Relaxed structures from a DFT study of Cl on N's site at the coherent twin boundary through the cations on (111) in TiN (Fm-3m)

They can include metastable forms and reference structures, such as a clean host or a free molecule. Learned potentials proposed many of the starting structures, and made any amorphous part.

A guest at one site (ClN125Ti126), relaxed in r2SCAN:
252
Lattice="8.9782 0 0 -4.4891 7.7754 0 0 0 34.3876" pbc="T T T"
Ti 4.489 0.856 1.155
Ti 0 3.447 1.158
Ti 2.985 3.46 1.155
Ti 5.993 3.46 1.155
Ti -1.504 6.052 1.158
Ti 1.504 6.052 1.158
Ti 1.675 0.967 1.313
Ti 7.303 0.967 1.313
Ti 4.489 5.841 1.313
N 0 1.726 2.382
N 3.038 1.754 2.445
N 5.941 1.754 2.445
N -1.496 4.32 2.389
N 1.496 4.32 2.389
N 4.489 4.268 2.445
N -2.994 6.912 2.382
N 0 6.911 2.389
N 2.994 6.912 2.382
Ti 0 0 3.592
Ti -1.477 2.604 3.635
Ti 1.477 2.604 3.635
Ti 4.489 2.592 3.592
Ti -2.973 5.195 3.635
Ti 0 5.184 3.594
Ti 2.973 5.195 3.635
Ti -1.496 7.753 3.635
Ti 1.496 7.753 3.635
N 1.498 0.865 4.853
N 4.489 0.866 4.866
N 7.48 0.865 4.853
N 0 3.465 4.856
N 2.995 3.455 4.866
N 5.984 3.455 4.866
N -1.489 6.043 4.856
N 1.489 6.043 4.856
N 4.489 6.046 4.853
Ti 0 1.722 6.066
Ti 2.99 1.727 6.087
Ti 5.988 1.727 6.087
Ti -1.487 4.325 6.066
Ti 1.487 4.325 6.066
Ti 4.489 4.322 6.087
Ti -2.998 6.914 6.066
Ti 0 6.901 6.066
Ti 2.998 6.914 6.066
N 0 0 7.259
N -1.495 2.593 7.256
N 1.495 2.593 7.256
N 4.489 2.592 7.262
N -2.991 5.184 7.256
N 0 5.184 7.266
N 2.991 5.184 7.256
N -1.496 7.774 7.256
N 1.496 7.774 7.256
Ti 1.495 0.863 8.55
Ti 4.489 0.863 8.548
Ti 7.483 0.863 8.55
Ti 0 3.456 8.549
Ti 2.992 3.456 8.548
Ti 5.986 3.456 8.548
Ti -1.496 6.048 8.549
Ti 1.496 6.048 8.549
Ti 4.489 6.049 8.55
N 0 0 9.84
N 2.992 0.001 9.839
N 5.986 0.001 9.839
N 1.497 2.591 9.839
N 4.489 2.592 9.842
N 7.481 2.591 9.839
N 0 5.184 9.842
N 2.994 5.183 9.839
N 5.984 5.183 9.839
Ti 0 1.728 11.025
Ti 2.992 1.728 11.025
Ti 5.986 1.728 11.025
Ti -1.496 4.32 11.024
Ti 1.496 4.32 11.024
Ti 4.489 4.32 11.025
Ti -2.993 6.912 11.025
Ti 0 6.911 11.024
Ti 2.993 6.912 11.025
N 1.496 0.864 12.242
N 4.489 0.864 12.241
N 7.482 0.864 12.242
N 0 3.456 12.242
N 2.993 3.456 12.241
N 5.985 3.456 12.241
N -1.496 6.047 12.242
N 1.496 6.047 12.242
N 4.489 6.048 12.242
Ti 0 0 13.477
Ti 2.993 0 13.476
Ti 5.985 0 13.476
Ti -1.497 2.592 13.476
Ti 1.497 2.592 13.476
Ti 4.489 2.592 13.476
Ti -2.993 5.183 13.476
Ti 0 5.184 13.476
Ti 2.993 5.183 13.476
N 0 1.728 14.687
N 2.993 1.728 14.687
N 5.985 1.728 14.687
N -1.496 4.32 14.687
N 1.496 4.32 14.687
N 4.489 4.32 14.687
N -2.993 6.911 14.687
N 0 6.911 14.687
N 2.993 6.911 14.687
Ti 1.496 0.864 15.9
Ti 4.489 0.864 15.9
Ti 7.482 0.864 15.9
Ti 0 3.456 15.9
Ti 2.993 3.456 15.9
Ti 5.986 3.456 15.9
Ti -1.497 6.048 15.9
Ti 1.497 6.048 15.9
Ti 4.489 6.048 15.9
N 0 0 17.121
N 2.993 0 17.121
N 5.985 0 17.121
N -1.496 2.592 17.121
N 1.496 2.592 17.121
N 4.489 2.592 17.121
N -2.993 5.183 17.121
N 0 5.184 17.121
N 2.993 5.183 17.121
Ti 0 1.728 18.342
Ti 2.993 1.728 18.343
Ti 5.986 1.728 18.343
Ti -1.496 4.32 18.343
Ti 1.496 4.32 18.343
Ti 4.489 4.32 18.343
Ti -2.993 6.912 18.342
Ti 0 6.912 18.343
Ti 2.993 6.912 18.342
N 1.496 0.864 19.555
N 4.489 0.864 19.555
N 7.482 0.864 19.555
N 0 3.456 19.555
N 2.993 3.456 19.555
N 5.985 3.456 19.555
N -1.496 6.048 19.555
N 1.496 6.048 19.555
N 4.489 6.047 19.555
Ti 0 0 20.766
Ti 2.993 0 20.766
Ti 5.985 0 20.766
Ti -1.496 2.592 20.766
Ti 1.496 2.592 20.766
Ti 4.489 2.592 20.766
Ti -2.992 5.183 20.766
Ti 0 5.184 20.766
Ti 2.992 5.183 20.766
N 0 1.728 22
N 2.993 1.728 22.001
N 5.985 1.728 22.001
N -1.496 4.32 22.001
N 1.496 4.32 22.001
N 4.489 4.319 22.001
N -2.993 6.912 22
N 0 6.911 22.001
N 2.993 6.912 22
Ti 1.496 0.864 23.217
Ti 4.489 0.864 23.218
Ti 7.482 0.864 23.217
Ti 0 3.455 23.217
Ti 2.993 3.455 23.218
Ti 5.985 3.455 23.218
Ti -1.497 6.048 23.217
Ti 1.497 6.048 23.217
Ti 4.489 6.048 23.217
N 0 0 24.402
N -1.495 2.592 24.403
N 1.495 2.592 24.403
N 4.489 2.592 24.4
N -2.992 5.184 24.403
N 0 5.184 24.4
N 2.992 5.184 24.403
N -1.497 7.774 24.403
N 1.497 7.774 24.403
Ti 0 1.727 25.692
Ti 2.993 1.728 25.693
Ti 5.986 1.728 25.693
Ti -1.497 4.319 25.695
Ti 1.497 4.319 25.695
Ti 4.489 4.32 25.693
Ti -2.994 6.912 25.692
Ti 0 6.912 25.695
Ti 2.994 6.912 25.692
N 0 0 26.983
N 2.993 0.002 26.986
N 5.985 0.002 26.986
N 1.498 2.591 26.986
N 4.489 2.592 26.976
N 7.48 2.591 26.986
N 0 5.184 26.98
N 2.994 5.183 26.986
N 5.984 5.183 26.986
Ti 1.492 0.861 28.176
Ti 4.489 0.875 28.176
Ti 7.487 0.861 28.176
Ti 0 3.453 28.156
Ti 3.002 3.45 28.176
Ti 5.976 3.45 28.176
Ti -1.499 6.049 28.156
Ti 1.499 6.049 28.156
Ti 4.489 6.053 28.176
N 0 1.73 29.389
N 3 1.732 29.386
N 5.978 1.732 29.386
N -1.495 4.321 29.377
N 1.495 4.321 29.377
N 4.489 4.311 29.386
N -2.991 6.911 29.389
N 0 6.909 29.377
N 2.991 6.911 29.389
Ti 2.993 0.023 30.608
Ti 5.985 0.023 30.608
Ti 1.516 2.581 30.608
Ti 4.489 2.592 30.648
Ti 7.462 2.581 30.608
Ti 3.012 5.172 30.608
Ti 5.966 5.172 30.608
Ti 0 0 30.65
Ti 0 5.184 30.65
N 0 3.508 31.797
N -1.452 6.022 31.797
N 1.452 6.022 31.797
N 1.495 0.863 31.861
N 4.489 0.865 31.853
N 7.483 0.863 31.861
N 2.993 3.455 31.853
N 5.985 3.455 31.853
N 4.489 6.049 31.861
Ti 0 1.935 32.929
Ti -2.814 6.808 32.929
Ti 2.814 6.808 32.929
Ti 2.985 1.724 33.084
Ti 5.993 1.724 33.084
Ti -1.504 4.315 33.087
Ti 1.504 4.315 33.087
Ti 4.489 4.328 33.084
Ti 0 6.92 33.087
Cl 0 0 34.315
N 2.982 0 34.315
N 5.997 0 34.315
N -1.491 2.582 34.315
N 1.491 2.582 34.315
N 4.489 2.592 34.316
N -2.998 5.193 34.315
N 0 5.184 34.314
N 2.998 5.193 34.315
